Relaxed point defects in CsNa2AuS2 (Pnnm)

Each is one defect in a periodic cell, named by the atoms that it adds and removes. Nearby atoms may have rearranged, and its site needn't be the most stable one. Unless it was free, the lattice is the bulk crystal's, which may come from another functional.

Ho in place of one Na atom (Au8Cs8HoNa15S16, charge +2), loosely relaxed in r2SCAN+rVV10:
48
Lattice="7.0413 0 9.5941 -7.0413 0 9.5941 7.0413 -10.4846 0" pbc="T T T"
Na 6.618 -7.658 2.373
Cs 3.438 -5.27 2.407
Na 0.246 -3.055 2.46
S 5.665 -7.114 4.749
Na 3.66 -1.919 4.714
Na 3.247 -8.303 4.851
Au 0.039 -5.285 4.858
S 1.392 -3.416 4.87
Cs 0.001 -0.044 4.897
Cs 3.878 -4.949 6.66
S 9.054 -8.655 7.146
Na 7.286 -3.057 7.13
Au 10.524 -10.422 7.171
Na 6.754 -7.342 7.179
S 4.97 -1.685 7.154
Na 0.252 -3.33 7.336
S -2.072 -1.726 7.264
Au 3.629 -10.338 7.406
S 2.203 -8.5 7.43
Cs 6.897 -10.29 9.594
Na 10.176 -8.486 9.594
Ho 2.832 -7.166 9.595
S -1.656 -7.125 9.592
S 5.421 -6.992 9.593
Au 0.115 -5.728 9.592
Au 6.86 -5.185 9.591
S 2.069 -4.508 9.595
S 8.373 -3.483 9.592
Na 3.88 -2.248 9.594
Na -3.404 -2.118 9.592
Cs 7.05 -0.081 9.592
Au 3.627 -10.343 11.781
S 2.204 -8.504 11.755
Na 0.252 -3.329 11.852
S -2.074 -1.732 11.922
Au 10.525 -10.422 12.016
S 9.053 -8.656 12.044
Na 6.755 -7.341 12.006
S 4.972 -1.684 12.034
Cs 3.883 -4.954 12.524
Na 3.243 -8.3 14.337
Au 0.043 -5.286 14.328
S 1.395 -3.416 14.316
Cs -0.003 -0.044 14.291
S 5.663 -7.115 14.435
Na 3.662 -1.919 14.473
Na 6.619 -7.654 16.809
Cs 3.44 -5.269 16.777

Ho in place of one Na atom (Au8Cs8HoNa15S16), loosely relaxed in r2SCAN+rVV10:
48
Lattice="7.0413 0 9.5941 -7.0413 0 9.5941 7.0413 -10.4846 0" pbc="T T T"
Na 6.694 -7.473 2.334
Cs 3.449 -5.312 2.594
S 5.636 -7.133 4.807
Au 7.052 -5.311 4.801
S 1.408 -3.437 4.767
Na 3.673 -1.983 4.755
Cs -0.047 -0.094 4.904
Na 3.25 -8.387 4.957
Cs 3.569 -5.042 7.012
S 9.121 -8.691 7.147
S -2.081 -2.025 7.145
Au 10.584 -10.459 7.176
S 1.885 -8.189 7.236
Na 6.712 -7.547 7.235
Na 0.23 -3.262 7.215
Na 7.264 -3.182 7.175
S 5.001 -1.754 7.157
Au -2.988 -0.185 8.544
Ho 3.207 -8.235 9.404
Na 10.271 -8.339 9.607
S 5.47 -6.939 9.581
Au 7.015 -5.229 9.581
S 1.563 -3.509 9.608
S 8.541 -3.537 9.579
Na 3.828 -2.079 9.583
S -1.652 -6.804 9.653
Au -0.03 -5.176 9.652
Na -2.859 -2.789 9.677
Cs 0.213 -0.167 9.685
Au -3.434 -0.005 11.613
S 2.099 -8.649 11.75
Au 10.586 -10.422 12.023
Na 6.734 -7.429 11.966
Na 0.223 -3.189 11.989
Na 7.313 -3.076 11.954
S 5.022 -1.698 11.981
S 9.111 -8.655 12.073
Cs 3.547 -5.087 12.062
S -2.016 -1.794 12.066
Na 3.223 -8.43 14.242
S 5.487 -6.988 14.305
Au 6.961 -5.207 14.301
Cs 7.028 -10.417 14.439
S 1.404 -3.465 14.375
Na 3.759 -2.15 14.389
Cs 3.397 -5.278 16.665
Na 6.532 -7.176 16.81
Cs 0.205 -0.148 19.016

Ho in place of one Na atom (Au8Cs8HoNa15S16, charge +1, atomic moments summing to 0.5 μB), loosely relaxed in r2SCAN+rVV10:
48
Lattice="7.0413 0 9.5941 -7.0413 0 9.5941 7.0413 -10.4846 0" pbc="T T T"
Cs 3.526 -5.252 2.423
Na 3.285 -8.372 4.822
S 5.587 -7.035 4.82
Au 7.039 -5.244 4.816
S 1.438 -3.445 4.793
Na 3.739 -2.093 4.809
Cs 0.011 -0.019 4.793
Cs 3.563 -5.091 7.113
Au 10.565 -10.473 7.184
S 9.109 -8.695 7.169
Na 6.802 -7.407 7.176
Na -0.295 -7.332 7.185
Na 0.233 -3.166 7.206
Na 7.289 -3.105 7.182
S -2.068 -1.793 7.162
S 4.981 -1.768 7.197
S 2.093 -8.63 7.304
Au 3.582 -10.46 7.359
Ho 3.296 -8.359 9.588
Na 10.292 -8.354 9.594
S -1.448 -7.055 9.595
S 5.528 -7.071 9.593
Au 0.047 -5.3 9.592
Au 7.009 -5.293 9.592
S 1.482 -3.502 9.592
S 8.464 -3.541 9.591
Na -3.283 -2.121 9.596
Na 3.741 -2.097 9.595
Cs 0.085 -0.112 9.597
Cs 6.919 -0.034 9.594
Au 3.588 -10.451 11.82
S 2.105 -8.616 11.878
Au 10.564 -10.471 12.003
S 9.107 -8.694 12.019
Na 6.801 -7.403 12.013
Na -0.289 -7.331 12.003
Na 0.233 -3.167 11.981
Na 7.289 -3.106 11.999
S -2.068 -1.789 12.029
S 4.982 -1.765 11.993
Cs 3.566 -5.092 12.066
Na 3.282 -8.363 14.364
S 5.584 -7.028 14.369
Au 7.034 -5.237 14.372
S 1.441 -3.452 14.392
Na 3.741 -2.1 14.379
Cs 0.006 -0.018 14.394
Cs 3.524 -5.253 16.767

Ho in place of one Na atom (Au8Cs8HoNa15S16, charge +2), relaxed in HSE06:
48
Lattice="7.0413 0 9.5941 -7.0413 0 9.5941 7.0413 -10.4846 0" pbc="T T T"
Na 6.584 -7.691 2.368
Cs 3.445 -5.275 2.389
Na 0.272 -3.02 2.46
S 5.661 -7.101 4.746
Na 3.695 -1.948 4.71
Na 3.222 -8.263 4.847
Au 0.042 -5.285 4.859
S 1.403 -3.424 4.868
Cs -0.007 -0.056 4.907
Cs 3.868 -4.936 6.671
S 9.046 -8.666 7.146
Au 10.52 -10.426 7.177
Na 6.72 -7.392 7.18
S 4.97 -1.682 7.157
Na 0.278 -3.283 7.328
S -2.061 -1.709 7.269
Au 3.63 -10.33 7.41
S 2.205 -8.494 7.441
Cs 6.908 -10.305 9.594
Na 10.14 -8.429 9.595
Ho 2.842 -7.178 9.595
S -1.663 -7.106 9.59
S 5.411 -6.988 9.591
Au 0.105 -5.704 9.593
Au 6.851 -5.184 9.591
S 2.077 -4.524 9.596
S 8.37 -3.487 9.593
Na 3.916 -2.303 9.593
Na -3.371 -2.163 9.591
Cs 7.037 -0.108 9.592
S 2.206 -8.496 11.747
Au 3.629 -10.333 11.776
Na 0.278 -3.283 11.862
S -2.062 -1.714 11.914
Au 10.521 -10.426 12.01
S 9.046 -8.667 12.046
Na 6.721 -7.391 12.003
S 4.972 -1.681 12.027
Cs 3.87 -4.934 12.515
Na 3.219 -8.261 14.342
Au 0.044 -5.284 14.327
S 1.406 -3.424 14.322
Cs -0.009 -0.056 14.28
S 5.661 -7.104 14.436
Na 3.697 -1.947 14.475
Na 0.27 -3.022 16.727
Na 6.586 -7.688 16.815
Cs 3.445 -5.273 16.797

Ho in place of one Na atom (Au8Cs8HoNa15S16, charge +1, atomic moments summing to 0.5 μB), relaxed in HSE06:
48
Lattice="7.0413 0 9.5941 -7.0413 0 9.5941 7.0413 -10.4846 0" pbc="T T T"
Na 6.722 -7.381 2.408
Cs 3.532 -5.252 2.415
Na 3.257 -8.324 4.82
S 5.585 -7.028 4.817
Au 7.041 -5.247 4.814
S 1.444 -3.454 4.798
Na 3.772 -2.126 4.804
Cs -0.001 -0.033 4.807
Cs 3.555 -5.071 7.108
Au 10.565 -10.473 7.185
S 9.103 -8.704 7.171
Na 6.769 -7.454 7.173
Na 0.26 -3.12 7.21
Na 7.324 -3.069 7.183
S -2.067 -1.781 7.167
S 4.99 -1.759 7.196
S 2.105 -8.634 7.32
Au 3.589 -10.451 7.356
Ho 3.282 -8.326 9.59
Na 10.266 -8.3 9.595
S -1.445 -7.053 9.592
S 5.509 -7.067 9.592
Au 0.054 -5.306 9.593
Au 6.992 -5.292 9.593
S 8.461 -3.553 9.594
S 1.485 -3.506 9.594
Na -3.26 -2.154 9.595
Na 3.774 -2.141 9.593
Cs 0.068 -0.121 9.596
Cs 6.906 -0.051 9.594
Au 3.596 -10.443 11.825
S 2.115 -8.624 11.865
Au 10.565 -10.471 12.001
S 9.101 -8.703 12.019
Na 6.767 -7.452 12.012
Na 0.26 -3.121 11.98
Na 7.323 -3.069 12.003
S -2.067 -1.78 12.021
S 4.99 -1.756 11.991
Cs 3.558 -5.071 12.07
Na 3.254 -8.317 14.369
S 5.583 -7.022 14.368
Au 7.036 -5.239 14.373
S 1.448 -3.46 14.39
Na 3.774 -2.132 14.383
Cs -0.006 -0.031 14.379
Na 6.719 -7.38 16.777
Cs 3.531 -5.252 16.777

Ho in place of one Na atom (Au8Cs8HoNa15S16), relaxed in HSE06:
48
Lattice="7.0413 0 9.5941 -7.0413 0 9.5941 7.0413 -10.4846 0" pbc="T T T"
Na 6.665 -7.516 2.331
Na 0.305 -3.032 2.367
Cs 3.453 -5.322 2.586
S 5.639 -7.126 4.805
Au 7.055 -5.308 4.8
S 1.418 -3.451 4.769
Na 3.707 -2.024 4.761
Cs -0.069 -0.121 4.911
Na 3.228 -8.35 4.968
Cs 3.563 -5.045 7.023
S 9.116 -8.698 7.147
S -2.062 -2.024 7.14
Au 10.588 -10.456 7.18
Na 6.681 -7.587 7.234
Na 0.268 -3.216 7.217
Na 7.312 -3.129 7.179
S 5.01 -1.744 7.163
S 1.884 -8.175 7.26
Au -2.989 -0.17 8.482
Ho 3.208 -8.236 9.403
Na 10.233 -8.278 9.611
S 5.452 -6.941 9.578
Au 6.998 -5.232 9.581
S 8.535 -3.55 9.586
S 1.565 -3.514 9.612
Na 3.856 -2.129 9.585
S -1.648 -6.798 9.654
Au -0.025 -5.176 9.656
Na -2.85 -2.788 9.66
Cs 0.181 -0.192 9.679
Au -3.438 -0.013 11.624
S 2.102 -8.658 11.73
Au 10.59 -10.419 12.022
Na 6.702 -7.474 11.964
Na 0.261 -3.138 11.992
S 5.025 -1.691 11.98
S 9.105 -8.666 12.081
Cs 3.543 -5.084 12.051
S -2.017 -1.793 12.066
Na 3.191 -8.385 14.239
S 5.483 -6.98 14.301
Au 6.963 -5.21 14.305
Cs 7.033 -10.426 14.439
S 1.416 -3.475 14.378
Na 3.787 -2.17 14.395
Cs 3.402 -5.266 16.668
Na 6.503 -7.217 16.809
Cs 0.188 -0.144 19.023
